Relaxed surfaces of Ni5GeCd2B2 (P4/mbm)

Miller indices refer to the conventional cell with roughly a = 8.9 Å, c = 2.9 Å. A slab's termination, or an adsorbate's site, needn't be the most stable one. Unless it was free, the lattice is the bulk crystal's, which may come from another functional.

A (110) slab with H added as an adsorbate (16 B, 16 Cd, 8 Ge, 1 H and 40 Ni atoms), relaxed in r2SCAN with the first 54 atoms held:
81
Lattice="5.7153 0 0 0 12.6675 0 0 0 27.0475" pbc="T T F"
Ge 0 0.065 6.309
Ge 2.858 6.269 6.309
Cd 0 9.447 6.728
Cd 2.858 9.555 6.728
Ni 1.285 1.914 6.911
Ni 4.431 1.914 6.911
Ni 1.573 4.42 6.911
Ni 4.142 4.42 6.911
B 2.858 3.041 7.351
B 0 3.293 7.351
Ni 1.514 7.475 7.841
Ni 4.201 7.475 7.841
Ni 1.343 11.526 7.841
Ni 4.372 11.526 7.841
Cd 2.858 0.858 8.834
Cd 0 5.476 8.834
Cd 0 0.884 9.127
Ni 1.429 3.167 9.055
Ni 4.286 3.167 9.055
Cd 2.858 5.449 9.127
B 0 7.985 9.088
B 2.858 11.016 9.088
B 2.858 8.01 9.218
Ni 1.429 9.501 9.223
Ni 4.286 9.501 9.223
B 0 10.991 9.218
B 0 3.156 10.535
B 2.858 3.178 10.535
Ni 1.385 7.306 10.465
Ni 4.33 7.306 10.465
Ni 1.472 11.695 10.465
Ni 4.243 11.695 10.465
Ni 1.471 1.819 11.186
Ni 4.245 1.819 11.186
Ni 1.387 4.515 11.186
Ni 4.328 4.515 11.186
Cd 0 9.489 11.474
Cd 2.858 9.513 11.474
Ge 2.858 0.013 12.273
Ge 0 6.321 12.273
Ge 2.858 6.347 12.274
Ge 0 12.654 12.274
Cd 0 3.155 13.074
Cd 2.858 3.179 13.074
Ni 1.471 8.153 13.362
Ni 4.245 8.153 13.362
Ni 1.387 10.849 13.362
Ni 4.328 10.849 13.362
B 0 9.489 14.012
B 2.858 9.512 14.012
Ni 1.385 0.973 14.083
Ni 4.33 0.973 14.083
Ni 1.472 5.361 14.083
Ni 4.243 5.361 14.083
B 2.858 1.672 15.322
Ni 1.433 3.168 15.319
Ni 4.282 3.168 15.319
B 0 4.651 15.331
Cd 0 7.214 15.418
Cd 2.858 11.774 15.431
B 0 1.654 15.464
B 2.858 4.676 15.454
Ni 1.409 9.505 15.502
Ni 4.306 9.505 15.502
Cd 2.858 7.193 15.689
Cd 0 11.808 15.692
Ni 1.518 1.144 16.699
Ni 4.197 1.144 16.699
Ni 1.346 5.19 16.701
Ni 4.37 5.19 16.701
B 2.858 9.349 17.153
B 0 9.631 17.259
Ni 1.297 8.215 17.628
Ni 4.419 8.215 17.628
Ni 1.603 10.746 17.676
Ni 4.112 10.746 17.676
Cd 0 3.1 17.818
Cd 2.858 3.225 17.821
Ge 0 6.379 18.234
Ge 2.858 12.621 18.24
H 0 10.569 18.3

A (110) slab with H added as an adsorbate (16 B, 16 Cd, 8 Ge, 1 H and 40 Ni atoms), relaxed in r2SCAN with the first 54 atoms held:
81
Lattice="5.7153 0 0 0 12.6675 0 0 0 27.0475" pbc="T T F"
Ge 0 0.065 6.309
Ge 2.858 6.269 6.309
Cd 0 9.447 6.728
Cd 2.858 9.555 6.728
Ni 1.285 1.914 6.911
Ni 4.431 1.914 6.911
Ni 1.573 4.42 6.911
Ni 4.142 4.42 6.911
B 2.858 3.041 7.351
B 0 3.293 7.351
Ni 1.514 7.475 7.841
Ni 4.201 7.475 7.841
Ni 1.343 11.526 7.841
Ni 4.372 11.526 7.841
Cd 2.858 0.858 8.834
Cd 0 5.476 8.834
Cd 0 0.884 9.127
Ni 1.429 3.167 9.055
Ni 4.286 3.167 9.055
Cd 2.858 5.449 9.127
B 0 7.985 9.088
B 2.858 11.016 9.088
B 2.858 8.01 9.218
Ni 1.429 9.501 9.223
Ni 4.286 9.501 9.223
B 0 10.991 9.218
B 0 3.156 10.535
B 2.858 3.178 10.535
Ni 1.385 7.306 10.465
Ni 4.33 7.306 10.465
Ni 1.472 11.695 10.465
Ni 4.243 11.695 10.465
Ni 1.471 1.819 11.186
Ni 4.245 1.819 11.186
Ni 1.387 4.515 11.186
Ni 4.328 4.515 11.186
Cd 0 9.489 11.474
Cd 2.858 9.513 11.474
Ge 2.858 0.013 12.273
Ge 0 6.321 12.273
Ge 2.858 6.347 12.274
Ge 0 12.654 12.274
Cd 0 3.155 13.074
Cd 2.858 3.179 13.074
Ni 1.471 8.153 13.362
Ni 4.245 8.153 13.362
Ni 1.387 10.849 13.362
Ni 4.328 10.849 13.362
B 0 9.489 14.012
B 2.858 9.512 14.012
Ni 1.385 0.973 14.083
Ni 4.33 0.973 14.083
Ni 1.472 5.361 14.083
Ni 4.243 5.361 14.083
B 2.858 1.681 15.332
Ni 1.428 3.157 15.323
Ni 4.287 3.157 15.323
B 0 4.655 15.32
Cd 0 7.242 15.424
Cd 2.858 11.787 15.384
B 0 1.648 15.471
B 2.858 4.689 15.476
Ni 1.44 9.512 15.485
Ni 4.276 9.512 15.485
Cd 0 11.816 15.641
Cd 2.858 7.203 15.81
Ni 1.526 1.103 16.699
Ni 4.189 1.103 16.699
Ni 1.323 5.182 16.709
Ni 4.392 5.182 16.709
B 2.858 9.514 17.191
B 0 9.782 17.196
Ni 1.579 10.915 17.601
Ni 4.136 10.915 17.601
Ni 1.273 8.402 17.658
Ni 4.442 8.402 17.658
Cd 0 3.064 17.823
Cd 2.858 3.214 17.799
Ge 0 6.512 18.178
Ge 2.858 0.068 18.428
H 2.858 0.55 19.891

A (110) slab with CO added as an adsorbate (16 B, 1 C, 16 Cd, 8 Ge, 40 Ni and 1 O atoms), relaxed in r2SCAN with the first 54 atoms held:
82
Lattice="5.7153 0 0 0 12.6675 0 0 0 27.0475" pbc="T T F"
Ge 0 0.065 6.309
Ge 2.858 6.269 6.309
Cd 0 9.447 6.728
Cd 2.858 9.555 6.728
Ni 1.285 1.914 6.911
Ni 4.431 1.914 6.911
Ni 1.573 4.42 6.911
Ni 4.142 4.42 6.911
B 2.858 3.041 7.351
B 0 3.293 7.351
Ni 1.514 7.475 7.841
Ni 4.201 7.475 7.841
Ni 1.343 11.526 7.841
Ni 4.372 11.526 7.841
Cd 2.858 0.858 8.834
Cd 0 5.476 8.834
Cd 0 0.884 9.127
Ni 1.429 3.167 9.055
Ni 4.286 3.167 9.055
Cd 2.858 5.449 9.127
B 0 7.985 9.088
B 2.858 11.016 9.088
B 2.858 8.01 9.218
Ni 1.429 9.501 9.223
Ni 4.286 9.501 9.223
B 0 10.991 9.218
B 0 3.156 10.535
B 2.858 3.178 10.535
Ni 1.385 7.306 10.465
Ni 4.33 7.306 10.465
Ni 1.472 11.695 10.465
Ni 4.243 11.695 10.465
Ni 1.471 1.819 11.186
Ni 4.245 1.819 11.186
Ni 1.387 4.515 11.186
Ni 4.328 4.515 11.186
Cd 0 9.489 11.474
Cd 2.858 9.513 11.474
Ge 2.858 0.013 12.273
Ge 0 6.321 12.273
Ge 2.858 6.347 12.274
Ge 0 12.654 12.274
Cd 0 3.155 13.074
Cd 2.858 3.179 13.074
Ni 1.471 8.153 13.362
Ni 4.245 8.153 13.362
Ni 1.387 10.849 13.362
Ni 4.328 10.849 13.362
B 0 9.489 14.012
B 2.858 9.512 14.012
Ni 1.385 0.973 14.083
Ni 4.33 0.973 14.083
Ni 1.472 5.361 14.083
Ni 4.243 5.361 14.083
B 2.858 1.683 15.309
Ni 1.426 3.17 15.322
Ni 4.289 3.17 15.322
B 0 4.653 15.34
Cd 0 7.215 15.41
Cd 2.858 11.774 15.407
B 0 1.635 15.486
B 2.858 4.67 15.457
Ni 1.488 9.525 15.542
Ni 4.227 9.525 15.542
Cd 2.858 7.176 15.638
Cd 0 11.79 15.737
Ni 1.546 1.125 16.694
Ni 4.169 1.125 16.694
Ni 1.343 5.206 16.703
Ni 4.372 5.206 16.703
B 0 9.346 16.981
B 2.858 9.412 17.234
Ni 1.357 8.109 17.608
Ni 4.358 8.109 17.608
Cd 0 3.074 17.805
Cd 2.858 3.234 17.813
Ni 1.301 10.602 17.871
Ni 4.414 10.602 17.871
Ge 2.858 12.416 18.107
Ge 0 6.327 18.307
C 0 11.028 19.229
O 0 11.241 20.369

A (110) slab with CO added as an adsorbate (16 B, 1 C, 16 Cd, 8 Ge, 40 Ni and 1 O atoms), relaxed in r2SCAN with the first 54 atoms held:
82
Lattice="5.7153 0 0 0 12.6675 0 0 0 27.0475" pbc="T T F"
Ge 0 0.065 6.309
Ge 2.858 6.269 6.309
Cd 0 9.447 6.728
Cd 2.858 9.555 6.728
Ni 1.285 1.914 6.911
Ni 4.431 1.914 6.911
Ni 1.573 4.42 6.911
Ni 4.142 4.42 6.911
B 2.858 3.041 7.351
B 0 3.293 7.351
Ni 1.514 7.475 7.841
Ni 4.201 7.475 7.841
Ni 1.343 11.526 7.841
Ni 4.372 11.526 7.841
Cd 2.858 0.858 8.834
Cd 0 5.476 8.834
Cd 0 0.884 9.127
Ni 1.429 3.167 9.055
Ni 4.286 3.167 9.055
Cd 2.858 5.449 9.127
B 0 7.985 9.088
B 2.858 11.016 9.088
B 2.858 8.01 9.218
Ni 1.429 9.501 9.223
Ni 4.286 9.501 9.223
B 0 10.991 9.218
B 0 3.156 10.535
B 2.858 3.178 10.535
Ni 1.385 7.306 10.465
Ni 4.33 7.306 10.465
Ni 1.472 11.695 10.465
Ni 4.243 11.695 10.465
Ni 1.471 1.819 11.186
Ni 4.245 1.819 11.186
Ni 1.387 4.515 11.186
Ni 4.328 4.515 11.186
Cd 0 9.489 11.474
Cd 2.858 9.513 11.474
Ge 2.858 0.013 12.273
Ge 0 6.321 12.273
Ge 2.858 6.347 12.274
Ge 0 12.654 12.274
Cd 0 3.155 13.074
Cd 2.858 3.179 13.074
Ni 1.471 8.153 13.362
Ni 4.245 8.153 13.362
Ni 1.387 10.849 13.362
Ni 4.328 10.849 13.362
B 0 9.489 14.012
B 2.858 9.512 14.012
Ni 1.385 0.973 14.083
Ni 4.33 0.973 14.083
Ni 1.472 5.361 14.083
Ni 4.243 5.361 14.083
B 2.858 1.678 15.337
Ni 1.43 3.155 15.317
Ni 4.29 3.159 15.321
B 0.003 4.654 15.309
B 5.714 1.658 15.448
Cd 5.709 7.235 15.434
Cd 2.856 11.793 15.407
B 2.868 4.69 15.468
Ni 1.426 9.504 15.49
Ni 4.296 9.478 15.554
Cd 5.708 11.82 15.637
Cd 2.858 7.205 15.806
Ni 1.505 1.127 16.695
Ni 4.204 1.122 16.7
Ni 1.343 5.172 16.683
Ni 4.401 5.182 16.704
B 2.836 9.548 17.104
B 5.686 9.73 17.176
Ni 1.534 10.9 17.599
Ni 4.146 10.906 17.61
Ni 1.27 8.412 17.686
Cd 0.002 3.087 17.817
Cd 2.864 3.222 17.809
Ni 4.313 8.397 17.882
Ge 0.069 6.47 18.153
Ge 2.836 0.038 18.318
C 3.553 8.062 19.448
O 3.167 7.928 20.517

A (110) slab (16 B, 16 Cd, 8 Ge and 40 Ni atoms), relaxed in r2SCAN with the first 54 atoms held:
80
Lattice="5.7153 0 0 0 12.6675 0 0 0 27.0475" pbc="T T F"
Ge 0 0.065 6.309
Ge 2.858 6.269 6.309
Cd 0 9.447 6.728
Cd 2.858 9.555 6.728
Ni 1.285 1.914 6.911
Ni 4.431 1.914 6.911
Ni 1.573 4.42 6.911
Ni 4.142 4.42 6.911
B 2.858 3.041 7.351
B 0 3.293 7.351
Ni 1.514 7.475 7.841
Ni 4.201 7.475 7.841
Ni 1.343 11.526 7.841
Ni 4.372 11.526 7.841
Cd 2.858 0.858 8.834
Cd 0 5.476 8.834
Cd 0 0.884 9.127
Ni 1.429 3.167 9.055
Ni 4.286 3.167 9.055
Cd 2.858 5.449 9.127
B 0 7.985 9.088
B 2.858 11.016 9.088
B 2.858 8.01 9.218
Ni 1.429 9.501 9.223
Ni 4.286 9.501 9.223
B 0 10.991 9.218
B 0 3.156 10.535
B 2.858 3.178 10.535
Ni 1.385 7.306 10.465
Ni 4.33 7.306 10.465
Ni 1.472 11.695 10.465
Ni 4.243 11.695 10.465
Ni 1.471 1.819 11.186
Ni 4.245 1.819 11.186
Ni 1.387 4.515 11.186
Ni 4.328 4.515 11.186
Cd 0 9.489 11.474
Cd 2.858 9.513 11.474
Ge 2.858 0.013 12.273
Ge 0 6.321 12.273
Ge 2.858 6.347 12.274
Ge 0 12.654 12.274
Cd 0 3.155 13.074
Cd 2.858 3.179 13.074
Ni 1.471 8.153 13.362
Ni 4.245 8.153 13.362
Ni 1.387 10.849 13.362
Ni 4.328 10.849 13.362
B 0 9.489 14.012
B 2.858 9.512 14.012
Ni 1.385 0.973 14.083
Ni 4.33 0.973 14.083
Ni 1.472 5.361 14.083
Ni 4.243 5.361 14.083
B 2.858 1.677 15.329
Ni 1.429 3.167 15.324
Ni 4.287 3.167 15.324
B 0 4.658 15.329
Cd 0 7.221 15.421
Cd 2.858 11.781 15.421
B 0 1.652 15.458
B 2.858 4.681 15.458
Ni 1.429 9.501 15.493
Ni 4.286 9.501 15.493
Cd 2.858 7.194 15.718
Cd 0 11.807 15.717
Ni 1.514 1.14 16.704
Ni 4.202 1.14 16.704
Ni 1.344 5.194 16.703
Ni 4.372 5.194 16.703
B 2.858 9.377 17.183
B 0 9.626 17.188
Ni 1.285 8.25 17.636
Ni 4.43 8.25 17.636
Ni 1.573 10.753 17.637
Ni 4.142 10.753 17.637
Cd 0 3.112 17.816
Cd 2.858 3.221 17.814
Ge 0 6.402 18.235
Ge 2.858 12.6 18.236
